Relaxed structures: F-43m BeTe(110) on Pnma Sb2Se3(100)

2 cells of BeTe(110) on 1 of Sb2Se3(100), with [1-10] along [010]; the film is strained by +3.1% and +0.0% in the plane and −0.8% along its normal. The learned potential PET-MAD placed the film on the substrate, for up to three pairs of terminations. DFT then relaxed up to 6 Å on each side of the interface, with the rest of the substrate held and the rest of the film rigid, and the same atoms of each slab alone.

The interface (20 Be, 16 Sb, 24 Se and 20 Te atoms), relaxed in r2SCAN+rVV10:
80
Lattice="3.9915 0 0 0 11.6356 0 0 0 57.6" pbc="T T F"
Se 0.994 2.22 7.079
Se 2.988 5.281 7.896
Sb 2.986 0.526 7.951
Sb 0.992 4.043 9.141
Se 0.998 10.084 9.075
Sb 2.988 7.879 10.058
Se 2.992 1.492 10.329
Se 0.994 6.416 11.16
Sb 0.993 11.212 11.404
Se 2.994 9.385 12.229
Se 0.998 3.567 13.183
Sb 2.994 5.378 13.962
Se 2.994 0.633 14.175
Se 0.998 7.304 15.064
Sb 0.998 1.996 15.345
Sb 2.994 9.64 16.064
Se 2.994 4.331 16.344
Se 0.998 11.002 17.234
Sb 0.998 6.258 17.446
Se 2.994 8.068 18.225
Se 0.998 2.251 19.18
Sb 2.994 0.44 19.959
Se 2.994 5.184 20.171
Se 0.998 10.149 21.061
Sb 0.998 3.822 21.341
Sb 2.994 7.814 22.06
Se 2.994 1.487 22.341
Se 0.998 6.451 23.23
Sb 0.998 11.196 23.442
Se 2.994 9.385 24.222
Se 0.972 3.701 25.183
Se 2.97 0.772 26.078
Sb 2.962 5.564 26.116
Se 0.972 7.274 27.285
Sb 0.974 2.287 27.36
Sb 2.967 10.276 27.71
Se 2.968 4.186 28.357
Se 0.972 11.103 29.245
Sb 0.972 6.29 29.736
Se 2.967 7.961 30.474
Te 0.964 4.063 32.521
Te 0.968 10.009 32.642
Be 2.964 8.63 32.691
Be 2.96 2.918 33.131
Te 2.96 6.971 34.526
Be 0.964 5.542 34.561
Be 0.965 11.312 34.638
Te 2.96 1.123 34.657
Be 2.959 2.632 36.608
Te 0.964 4.08 36.562
Be 2.959 8.405 36.554
Te 0.963 9.859 36.596
Te 2.959 1.151 38.554
Be 0.963 5.514 38.554
Te 2.959 6.969 38.554
Be 0.963 11.332 38.554
Be 2.959 2.606 40.534
Te 0.963 4.06 40.534
Be 2.959 8.423 40.534
Te 0.963 9.878 40.534
Te 2.959 1.151 42.514
Be 0.963 5.514 42.514
Te 2.959 6.969 42.514
Be 0.963 11.332 42.514
Be 2.959 2.606 44.494
Te 0.963 4.06 44.494
Be 2.959 8.423 44.494
Te 0.963 9.878 44.494
Te 2.961 1.16 46.467
Be 0.964 5.527 46.454
Te 2.961 6.978 46.467
Be 0.964 11.345 46.454
Te 0.965 4.049 48.429
Te 0.965 9.866 48.429
Be 2.96 2.6 48.49
Be 2.96 8.418 48.49
Be 0.965 0.112 49.9
Be 0.965 5.93 49.9
Te 2.962 1.238 50.526
Te 2.962 7.056 50.526

The strained slab of F-43m BeTe(110) alone (20 Be and 20 Te atoms), relaxed in r2SCAN+rVV10:
40
Lattice="3.9915 0 0 0 11.6356 0 0 0 32" pbc="T T F"
Te 0.961 4.129 6.997
Te 0.961 9.948 6.998
Be 2.956 3.002 7.625
Be 2.956 8.821 7.625
Be 0.961 5.493 9.034
Be 0.961 11.312 9.033
Te 2.957 1.125 9.095
Te 2.957 6.942 9.095
Be 2.956 2.599 11.072
Te 0.962 4.048 11.056
Be 2.956 8.416 11.072
Te 0.962 9.867 11.054
Te 2.955 1.131 13.031
Be 0.959 5.495 13.031
Te 2.955 6.949 13.031
Be 0.959 11.312 13.031
Be 2.955 2.586 15.011
Te 0.959 4.04 15.011
Be 2.955 8.403 15.011
Te 0.959 9.858 15.011
Te 2.955 1.131 16.991
Be 0.959 5.495 16.991
Te 2.955 6.949 16.991
Be 0.959 11.312 16.991
Be 2.955 2.586 18.971
Te 0.959 4.04 18.971
Be 2.955 8.403 18.971
Te 0.959 9.858 18.971
Te 2.957 1.14 20.944
Be 0.961 5.507 20.93
Te 2.957 6.958 20.944
Be 0.961 11.325 20.93
Te 0.961 4.029 22.906
Te 0.961 9.847 22.906
Be 2.956 2.581 22.967
Be 2.956 8.398 22.967
Be 0.961 0.092 24.377
Be 0.961 5.91 24.377
Te 2.958 1.218 25.003
Te 2.958 7.036 25.003
